Relaxed structures: Fm-3m Au(111) on Fm-3m MnSe(100)

12 cells of Au(111) on 3 of MnSe(100), with [10-1] along [01-3]; the film is strained by +3.2% and −3.6% in the plane and +0.3% along its normal. The learned potential PET-MAD placed the film on the substrate, for up to three pairs of terminations. DFT then relaxed up to 6 Å on each side of the interface, with the rest of the substrate held and the rest of the film rigid, and the same atoms of each slab alone.

The interface (Au60Mn54Se54), relaxed in r2SCAN+rVV10:
168
Lattice="3.8196 7.63 0 -7.6391 7.63 0 0 0 48" pbc="T T F"
Se -1.912 5.695 6.922
Se 1.908 5.695 6.922
Se -5.731 9.511 6.921
Se -1.911 9.511 6.921
Se 1.908 9.511 6.921
Se -1.912 13.325 6.922
Mn -0.002 3.79 7.145
Mn -3.822 7.606 7.145
Mn -0.003 7.606 7.145
Mn -3.822 11.42 7.145
Mn -0.002 11.42 7.145
Mn -3.822 15.236 7.145
Mn -1.909 5.696 9.673
Mn 1.91 5.696 9.673
Mn -5.729 9.511 9.673
Mn -1.909 9.511 9.673
Mn 1.91 9.511 9.673
Mn -1.909 13.326 9.673
Se 0 3.786 9.781
Se -3.82 7.6 9.782
Se 0 7.6 9.782
Se -3.82 11.416 9.781
Se 0 11.416 9.781
Se -3.82 15.23 9.782
Mn 0 3.788 12.489
Se -1.91 5.695 12.489
Se 1.91 5.695 12.489
Mn -3.82 7.603 12.489
Mn 0 7.603 12.489
Se -5.729 9.51 12.489
Se -1.91 9.51 12.489
Se 1.91 9.51 12.489
Mn -3.82 11.417 12.489
Mn 0 11.417 12.489
Se -1.91 13.325 12.489
Mn -3.82 15.232 12.489
Se 0 3.792 15.188
Mn -1.91 5.7 15.188
Mn 1.91 5.7 15.188
Se -3.82 7.607 15.188
Se 0 7.607 15.188
Mn -5.729 9.515 15.188
Mn -1.91 9.515 15.188
Mn 1.91 9.515 15.188
Se -3.82 11.422 15.188
Se 0 11.422 15.188
Mn -1.91 13.33 15.188
Se -3.82 15.237 15.188
Mn 0 3.797 17.887
Se -1.91 5.704 17.887
Se 1.91 5.704 17.887
Mn -3.82 7.612 17.887
Mn 0 7.612 17.887
Se -5.729 9.519 17.887
Se -1.91 9.519 17.887
Se 1.91 9.519 17.887
Mn -3.82 11.427 17.887
Mn 0 11.427 17.887
Se -1.91 13.334 17.887
Mn -3.82 15.242 17.887
Se 0 3.801 20.586
Mn -1.91 5.709 20.586
Mn 1.91 5.709 20.586
Se -3.82 7.616 20.586
Se 0 7.616 20.586
Mn -5.729 9.524 20.586
Mn -1.91 9.524 20.586
Mn 1.91 9.524 20.586
Se -3.82 11.431 20.586
Se 0 11.431 20.586
Mn -1.91 13.339 20.586
Se -3.82 15.246 20.586
Mn 0 3.806 23.285
Se -1.91 5.713 23.285
Se 1.91 5.713 23.285
Mn -3.82 7.621 23.285
Mn 0 7.621 23.285
Se -5.729 9.528 23.285
Se -1.91 9.528 23.285
Se 1.91 9.528 23.285
Mn -3.82 11.436 23.285
Mn 0 11.436 23.285
Se -1.91 13.343 23.285
Mn -3.82 15.251 23.285
Se -0.009 3.805 26.016
Mn -1.914 5.728 26.004
Mn 1.913 5.711 26.008
Se -3.823 7.622 26.022
Se 0.001 7.618 26.016
Mn -5.729 9.53 26.006
Mn -1.911 9.522 26.008
Mn 1.913 9.513 25.997
Se 0.005 11.433 26.009
Mn -1.907 13.345 26.008
Se -3.815 15.248 26.01
Se -3.814 11.431 26.05
Se -1.904 1.905 28.675
Se -5.718 5.72 28.689
Se -1.921 5.715 28.686
Se 1.907 5.729 28.664
Se -5.745 9.527 28.679
Se -1.898 9.523 28.674
Mn -0.001 11.44 28.746
Mn 0.003 3.824 28.767
Mn -3.819 7.64 28.837
Mn 0 7.633 28.822
Mn 3.817 7.627 28.801
Mn -3.826 11.442 28.899
Au -5.022 6.487 31.418
Au -2.181 6.466 31.423
Au 0.666 6.522 31.436
Au -6.629 9.048 31.416
Au -0.875 9.016 31.414
Au 1.977 9.064 31.439
Au -3.493 3.934 31.499
Au -0.532 3.957 31.493
Au -3.755 9.003 31.456
Au -5.331 11.611 31.485
Au -2.543 11.575 31.493
Au -4.076 14.168 31.465
Au -0.421 2.278 33.845
Au -6.463 7.391 33.835
Au -3.61 7.353 33.822
Au -0.765 7.368 33.823
Au 2.109 7.391 33.841
Au 0.53 9.898 33.848
Au -2.025 4.823 33.854
Au 0.845 4.847 33.863
Au -5.198 9.918 33.851
Au -2.329 9.903 33.854
Au -3.94 12.483 33.87
Au -1.084 12.462 33.859
Au -0.289 0.635 36.201
Au -1.88 3.178 36.201
Au 0.984 3.178 36.201
Au -3.472 5.722 36.201
Au -0.607 5.722 36.201
Au 2.257 5.722 36.201
Au -5.063 8.265 36.201
Au -2.199 8.265 36.201
Au 0.666 8.265 36.201
Au -3.79 10.808 36.201
Au -0.926 10.808 36.201
Au -2.517 13.352 36.201
Au -3.353 4.028 38.577
Au -0.488 4.028 38.577
Au -4.945 6.571 38.577
Au -2.08 6.571 38.577
Au 0.785 6.571 38.577
Au -6.536 9.115 38.577
Au -3.671 9.115 38.577
Au -0.807 9.115 38.577
Au 2.058 9.115 38.577
Au -5.263 11.658 38.577
Au -2.398 11.658 38.577
Au -3.99 14.201 38.577
Au -0.365 2.343 41.013
Au -4.821 4.887 41.013
Au -1.957 4.887 41.013
Au 0.908 4.887 41.013
Au -6.413 7.43 41.013
Au -3.548 7.43 41.013
Au -0.683 7.43 41.013
Au 2.181 7.43 41.013
Au -5.14 9.973 41.013
Au -2.275 9.973 41.013
Au 0.59 9.973 41.013
Au -3.866 12.517 41.013

The strained slab of Fm-3m Au(111) alone (Au60), relaxed in r2SCAN+rVV10:
60
Lattice="3.8196 7.63 0 -7.6391 7.63 0 0 0 23.04" pbc="T T F"
Au -3.462 3.943 6.788
Au -0.598 3.944 6.789
Au -5.055 6.484 6.789
Au -2.19 6.487 6.789
Au 0.675 6.487 6.789
Au -6.647 9.029 6.789
Au -3.783 9.028 6.788
Au -0.918 9.031 6.788
Au 1.947 9.031 6.789
Au -5.372 11.572 6.789
Au -2.507 11.57 6.788
Au -4.1 14.116 6.789
Au -0.435 2.278 9.166
Au -2.027 4.821 9.166
Au 0.838 4.821 9.166
Au -6.483 7.364 9.166
Au -3.619 7.363 9.166
Au -0.754 7.365 9.165
Au 2.111 7.365 9.166
Au -5.21 9.907 9.166
Au -2.346 9.906 9.166
Au 0.519 9.908 9.166
Au -1.072 12.45 9.166
Au -3.936 12.451 9.166
Au -0.285 0.616 11.525
Au -1.877 3.159 11.525
Au 0.988 3.159 11.525
Au -3.468 5.702 11.525
Au -0.604 5.702 11.525
Au 2.261 5.702 11.525
Au -5.06 8.246 11.525
Au -2.195 8.246 11.525
Au 0.669 8.246 11.525
Au -3.787 10.789 11.525
Au -0.922 10.789 11.525
Au -2.514 13.332 11.525
Au -3.35 4.009 13.901
Au -0.485 4.009 13.901
Au -4.941 6.552 13.901
Au -2.076 6.552 13.901
Au 0.788 6.552 13.901
Au -6.532 9.095 13.901
Au -3.668 9.095 13.901
Au -0.803 9.095 13.901
Au 2.062 9.095 13.901
Au -5.259 11.639 13.901
Au -2.395 11.639 13.901
Au -3.986 14.182 13.901
Au -0.361 2.324 16.338
Au -4.818 4.867 16.338
Au -1.953 4.867 16.338
Au 0.912 4.867 16.338
Au -6.409 7.411 16.338
Au -3.545 7.411 16.338
Au -0.68 7.411 16.338
Au 2.185 7.411 16.338
Au -5.136 9.954 16.338
Au -2.271 9.954 16.338
Au 0.593 9.954 16.338
Au -3.863 12.497 16.338
